Relaxed surfaces of NH4Be2BO3F2 (R3)

Miller indices refer to the conventional cell with roughly a = 4.4 Å, c = 18.2 Å. A slab's termination, or an adsorbate's site, needn't be the most stable one. Unless it was free, the lattice is the bulk crystal's, which may come from another functional.

A (10-10) slab (9 B, 18 Be, 18 F, 36 H, 9 N and 27 O atoms), relaxed in r2SCAN+rVV10 with the first 42 atoms held:
117
Lattice="4.4421 0 0 0 18.8299 0 0 0 26.2432" pbc="T T F"
H 3.603 5.959 11.342
H 0.85 5.959 11.361
H 2.21 18.512 11.532
O 1.531 9.402 11.741
F 0 1.037 11.839
Be 0 2.539 11.839
N 0 6.286 11.839
H 0 7.301 11.839
Be 0 9.942 11.839
F 0 11.496 11.839
B 0 15.677 11.839
O 1.371 15.678 11.845
O 1.54 3.125 11.932
H 1.382 12.235 12.624
H 3.071 12.235 12.644
H 4.431 5.959 12.815
O 3.752 15.678 13.024
B 2.221 3.124 13.122
O 3.592 3.125 13.127
F 2.221 7.314 13.122
Be 2.221 8.815 13.122
N 2.221 12.563 13.122
H 2.221 13.578 13.122
Be 2.221 16.218 13.122
F 2.221 17.773 13.122
O 3.761 9.402 13.214
H 0.85 18.512 13.926
H 3.603 18.512 13.907
H 2.21 12.235 14.097
O 1.531 3.125 14.306
N 0 0.009 14.404
H 0 1.025 14.404
Be 0 3.665 14.404
F 0 5.219 14.404
B 0 9.4 14.404
O 1.371 9.402 14.409
F 0 13.591 14.404
Be 0 15.092 14.404
O 1.54 15.678 14.496
H 1.382 5.959 15.189
H 3.071 5.959 15.208
H 4.431 18.512 15.379
F 1.727 3.967 6.811
F 4.147 13.438 6.777
O 1.53 15.305 6.877
Be 0.094 14.837 7.011
H 1.738 5.505 7.262
H 2.547 6.965 7.743
Be 2.242 3.199 7.937
N 1.761 6.33 7.909
H 0.89 6.874 7.88
B 2.216 15.594 7.974
O 3.61 15.642 8.01
O 3.723 2.983 8.124
H 4.316 12.786 8.224
F 3.982 7.867 8.379
H 1.881 5.96 8.863
O 1.563 15.811 9.202
B 4.409 3.046 9.257
O 1.369 3.052 9.27
Be 0.025 8.862 9.344
N 4.395 12.574 9.25
Be 0.005 16.275 9.251
F 4.377 17.806 9.339
O 1.492 9.227 9.374
H 0.004 11.578 9.435
H 0.8 13.007 9.66
H 3.568 12.953 9.746
H 1.329 18.449 10.09
H 3.04 18.441 10.061
H 2.192 0.984 10.511
O 3.77 3.152 10.494
Be 2.225 3.623 10.543
F 2.186 5.214 10.47
B 2.175 9.335 10.527
O 3.578 9.364 10.528
F 2.181 13.636 10.464
Be 2.218 15.202 10.521
N 2.192 18.799 10.542
O 3.767 15.674 10.657
F 2.212 0.976 15.637
O 3.761 9.457 15.579
Be 2.223 2.536 15.652
O 3.765 3.058 15.748
N 2.219 6.256 15.703
Be 2.215 9.89 15.707
F 2.158 11.486 15.728
O 3.595 15.735 15.706
B 2.197 15.781 15.707
H 2.217 7.27 15.774
H 3.546 12.09 16.495
H 0.771 12.051 16.574
H 2.198 5.91 16.674
F 4.392 7.286 16.774
H 4.404 13.467 16.816
Be 0.064 16.34 16.809
O 1.523 15.961 16.856
O 1.361 2.985 16.965
B 4.416 3.009 16.988
Be 0.013 8.76 16.966
O 1.572 9.296 17.03
N 4.368 12.47 16.996
H 1.997 0.584 17.16
F 4.084 17.551 17.558
Be 2.367 3.707 17.968
H 4.298 12.241 18.023
N 1.917 0.19 18.131
O 3.699 2.937 18.116
O 3.623 9.403 18.225
H 2.65 18.303 18.199
H 0.999 18.575 18.229
F 2.117 5.075 18.282
B 2.232 9.463 18.262
H 2.066 0.941 18.798
Be 0.11 10.198 19.217
O 1.547 9.744 19.364
F 4.166 11.606 19.458

A (10-10) slab (13 B, 26 Be, 26 F, 52 H, 13 N and 39 O atoms), relaxed in r2SCAN+rVV10 with the first 65 atoms held:
169
Lattice="4.4421 0 0 0 18.8299 0 0 0 31.3725" pbc="T T F"
H 1.382 12.235 12.624
H 3.071 12.235 12.644
H 4.431 5.959 12.815
O 3.752 15.678 13.024
B 2.221 3.124 13.122
O 3.592 3.125 13.127
F 2.221 7.314 13.122
Be 2.221 8.815 13.122
N 2.221 12.563 13.122
H 2.221 13.578 13.122
Be 2.221 16.218 13.122
F 2.221 17.773 13.122
O 3.761 9.402 13.214
H 0.85 18.512 13.926
H 3.603 18.512 13.907
H 2.21 12.235 14.097
O 1.531 3.125 14.306
N 0 0.009 14.404
H 0 1.025 14.404
Be 0 3.665 14.404
F 0 5.219 14.404
B 0 9.4 14.404
O 1.371 9.402 14.409
F 0 13.591 14.404
Be 0 15.092 14.404
O 1.54 15.678 14.496
H 1.382 5.959 15.189
H 3.071 5.959 15.208
H 4.431 18.512 15.379
O 3.752 9.402 15.588
F 2.221 1.037 15.686
Be 2.221 2.539 15.686
N 2.221 6.286 15.686
H 2.221 7.301 15.686
Be 2.221 9.942 15.686
F 2.221 11.496 15.686
B 2.221 15.677 15.686
O 3.592 15.678 15.692
O 3.761 3.125 15.779
H 0.85 12.235 16.491
H 3.603 12.235 16.471
H 2.21 5.959 16.662
O 1.531 15.678 16.871
B 0 3.124 16.969
O 1.371 3.125 16.974
F 0 7.314 16.969
Be 0 8.815 16.969
N 0 12.563 16.969
H 0 13.578 16.969
Be 0 16.218 16.969
F 0 17.773 16.969
O 1.54 9.402 17.061
H 1.382 18.512 17.754
H 3.071 18.512 17.773
H 4.431 12.235 17.944
O 3.752 3.125 18.153
N 2.221 0.009 18.251
H 2.221 1.025 18.251
Be 2.221 3.665 18.251
F 2.221 5.219 18.251
B 2.221 9.4 18.251
O 3.592 9.402 18.256
F 2.221 13.591 18.251
Be 2.221 15.092 18.251
O 3.761 15.678 18.343
F 4.147 13.433 6.748
F 1.73 3.97 6.804
O 1.529 15.296 6.876
Be 0.093 14.829 6.999
H 1.738 5.506 7.245
H 2.541 6.972 7.719
H 0.884 6.881 7.841
Be 2.244 3.207 7.935
N 1.754 6.339 7.883
B 2.216 15.582 7.974
O 3.609 15.62 8.008
O 3.724 2.988 8.124
H 4.322 12.803 8.2
F 3.973 7.874 8.347
H 1.865 5.98 8.842
N 4.404 12.602 9.229
O 1.564 15.805 9.201
Be 0.004 16.265 9.245
O 1.37 3.075 9.269
B 4.409 3.073 9.256
F 4.368 17.798 9.294
Be 0.021 8.827 9.35
O 1.492 9.173 9.396
H 0.014 11.608 9.424
H 0.811 13.037 9.634
H 3.577 12.983 9.724
H 1.314 18.465 9.995
H 3.028 18.459 9.987
H 2.17 1.012 10.403
N 2.173 18.827 10.448
O 3.771 3.207 10.49
Be 2.22 3.649 10.546
F 2.166 5.246 10.47
B 2.177 9.297 10.542
O 3.579 9.303 10.549
F 2.194 13.631 10.457
Be 2.222 15.204 10.528
O 3.772 15.678 10.651
H 0.829 5.902 11.362
H 3.569 5.911 11.369
H 2.176 18.558 11.438
F 0.005 1.071 11.816
Be 4.441 2.57 11.829
N 4.423 6.259 11.829
H 4.423 7.276 11.837
O 1.535 9.401 11.759
Be 4.44 9.939 11.841
F 4.413 11.463 11.776
B 0.003 15.677 11.838
O 1.539 3.167 11.934
O 1.378 15.662 11.853
H 4.421 6.662 18.448
H 2.204 18.509 19.227
H 4.403 5.244 19.29
N 4.429 6.253 19.405
O 1.526 9.336 19.433
B 0.011 15.73 19.531
O 1.383 15.712 19.513
Be 4.432 2.612 19.562
O 1.549 3.134 19.624
Be 4.431 9.912 19.561
F 4.428 11.437 19.604
F 4.342 1.134 19.706
H 0.854 6.535 19.881
H 3.591 6.563 19.915
H 1.313 12.272 20.547
H 3 12.395 20.669
O 3.78 15.826 20.711
B 2.193 3.395 20.817
O 3.592 3.39 20.814
F 2.202 7.188 20.777
Be 2.213 8.774 20.781
Be 2.215 16.206 20.816
O 3.75 9.267 20.89
F 2.112 17.796 20.87
N 2.103 12.593 21.116
H 2.018 13.598 21.262
H 0.718 18.34 21.748
H 3.496 18.37 21.674
H 4.348 0.93 21.879
O 1.516 3.679 21.94
Be 0.033 3.939 21.971
F 4.305 13.665 21.999
O 1.349 9.192 22.099
B 4.4 9.21 22.124
H 2.066 12.173 22.058
Be 4.436 15.146 22.111
N 4.317 18.782 22.149
O 1.581 15.597 22.153
H 1.895 6.86 22.452
F 3.999 4.906 22.99
Be 2.343 9.872 23.142
H 4.253 18.625 23.186
O 3.691 9.132 23.258
O 3.618 15.836 23.349
H 2.578 5.69 23.394
H 0.917 5.917 23.441
N 1.825 6.397 23.374
B 2.227 15.854 23.379
F 2.044 11.205 23.561
H 1.949 7.093 24.102
Be 0.095 16.618 24.36
O 1.537 16.173 24.467
F 4.14 18.009 24.65

A (11-20) slab (5 B, 10 Be, 10 F, 20 H, 5 N and 15 O atoms), relaxed in r2SCAN+rVV10 with the first 26 atoms held:
65
Lattice="6.7804 0 0 -2.9102 7.1223 0 0 0 24.514" pbc="T T F"
H 5.212 2.998 10.62
O 3.376 0 11.141
H 3.764 6.542 11.152
O 2.373 2.455 11.31
O 1.475 4.653 11.301
N 0.009 0.004 11.991
H 0.949 0.388 11.991
H 6.117 0.783 11.98
Be 3.393 1.386 11.991
F 4.832 1.974 11.991
B 1.922 3.556 11.991
F -0.98 5.141 11.991
Be 0.41 5.708 11.991
H 3.757 6.56 12.841
H 5.219 2.981 13.373
O 1.921 3.561 13.362
O 2.93 1.092 13.522
O 0.918 6.016 13.531
F 0.475 1.579 14.212
Be 1.865 2.147 14.212
N -1.447 3.565 14.212
H -0.506 3.949 14.212
H 4.662 4.344 14.201
Be 1.938 4.947 14.212
F 3.377 5.535 14.212
B 0.467 7.117 14.212
H -2.794 6.857 6.692
F 0.415 7.118 6.809
H 0.89 1.256 6.946
O 2.116 2.349 6.929
O 1.396 4.645 6.891
H 5.983 1.1 7.131
N 0.106 0.595 7.229
Be 3.265 1.476 7.518
F 4.682 2.058 7.459
B 1.805 3.526 7.535
Be 0.905 5.884 7.526
H 0.226 0.423 8.236
H 5.093 2.941 8.932
O 1.896 3.564 8.949
O 2.953 1.12 9.099
O 0.931 6.035 9.084
N 5.308 3.539 9.746
H -0.504 3.848 9.687
F 3.392 5.543 9.737
B 3.387 0.025 9.773
F 0.492 1.532 9.761
Be 1.878 2.168 9.765
H 4.667 4.349 9.78
Be 1.972 4.931 9.772
H 5.23 2.999 15.065
O 3.515 0.085 15.582
O 2.353 2.472 15.737
O 1.468 4.677 15.73
H 3.517 6.755 15.94
Be 3.496 1.543 16.173
B 1.821 3.547 16.433
F 4.734 2.134 16.646
Be 1.35 6.088 16.57
N 2.998 6.7 16.815
H 5.883 0.521 17.197
H 3.541 6.127 17.454
O 1.688 3.447 17.773
F 0.668 5.935 17.87
H 1.265 4.245 18.142

A (11-20) slab (8 B, 16 Be, 16 F, 32 H, 8 N and 24 O atoms), relaxed in r2SCAN+rVV10 with the first 39 atoms held:
104
Lattice="6.7804 0 0 -2.9102 7.1223 0 0 0 31.1771" pbc="T T F"
H 3.757 6.56 12.841
H 5.219 2.981 13.373
O 1.921 3.561 13.362
O 2.93 1.092 13.522
O 0.918 6.016 13.531
F 0.475 1.579 14.212
Be 1.865 2.147 14.212
N -1.447 3.565 14.212
H -0.506 3.949 14.212
H 4.662 4.344 14.201
Be 1.938 4.947 14.212
F 3.377 5.535 14.212
B 0.467 7.117 14.212
H 5.212 2.998 15.062
O 3.376 0 15.583
H 3.764 6.542 15.594
O 1.475 4.653 15.743
O 2.373 2.455 15.752
N 0.009 0.004 16.433
H 0.949 0.388 16.433
H 6.117 0.783 16.422
Be 3.393 1.386 16.433
F 4.832 1.974 16.433
B 1.922 3.556 16.433
F -0.98 5.141 16.433
Be 0.41 5.708 16.433
H 3.757 6.56 17.283
H 5.219 2.981 17.815
O 1.921 3.561 17.804
O 2.93 1.092 17.964
O 0.918 6.016 17.973
H 4.662 4.344 18.643
F 0.475 1.579 18.654
Be 1.865 2.147 18.654
N -1.447 3.565 18.654
H -0.506 3.949 18.654
Be 1.938 4.947 18.654
F 3.377 5.535 18.654
B 0.467 7.117 18.654
H 3.944 6.824 6.661
F 0.31 7.075 6.823
O 1.291 4.602 6.905
H 0.828 1.217 6.984
O 2.038 2.315 6.952
H 5.924 1.039 7.145
N 0.05 0.537 7.237
F 4.619 2.006 7.405
Be 3.198 1.441 7.518
Be 0.834 5.855 7.539
B 1.742 3.5 7.551
H 0.162 0.314 8.232
H 5.049 2.933 8.833
O 1.894 3.562 8.959
O 2.93 1.108 9.111
O 0.929 6.032 9.091
H -0.526 3.786 9.623
N 5.274 3.513 9.659
H 4.661 4.344 9.698
F 3.412 5.567 9.669
B 3.379 0.019 9.784
F 0.466 1.54 9.756
Be 1.857 2.162 9.774
Be 1.996 4.942 9.76
H 5.148 2.96 10.52
H 3.763 6.511 11.144
O 0.471 7.118 11.151
O 2.343 2.441 11.32
O 1.568 4.696 11.312
F -0.921 5.083 11.936
H 0.941 0.378 11.967
H 6.112 0.759 11.952
Be 3.381 1.387 11.992
F 4.813 1.988 11.957
B 1.942 3.566 11.992
Be 0.45 5.701 11.982
N 3.876 7.106 11.977
H 5.218 2.987 19.5
O 0.406 7.096 20.025
H 3.861 6.504 20.144
O 2.414 2.463 20.187
O 1.451 4.639 20.178
F 4.91 1.894 20.73
H 1.027 0.478 20.799
H 6.164 0.784 20.842
Be 3.464 1.377 20.833
N 0.111 0.05 20.917
B 2.027 3.59 20.858
F -1.011 5.084 20.923
Be 0.366 5.68 20.875
H 3.936 6.681 21.82
O 2.248 3.722 22.21
O 3.097 1.179 22.385
H 5.11 3.592 22.419
O 0.92 6.033 22.388
Be 2.128 5.17 22.81
B 3.394 0.033 23.087
Be 3.059 2.626 23.176
N 4.698 3.294 23.304
F 3.329 5.813 23.313
H 5.359 2.665 23.75
H 4.65 4.131 23.881
O 0.383 7.075 24.429
F 2.462 2.517 24.521
H 2.953 0.788 24.803
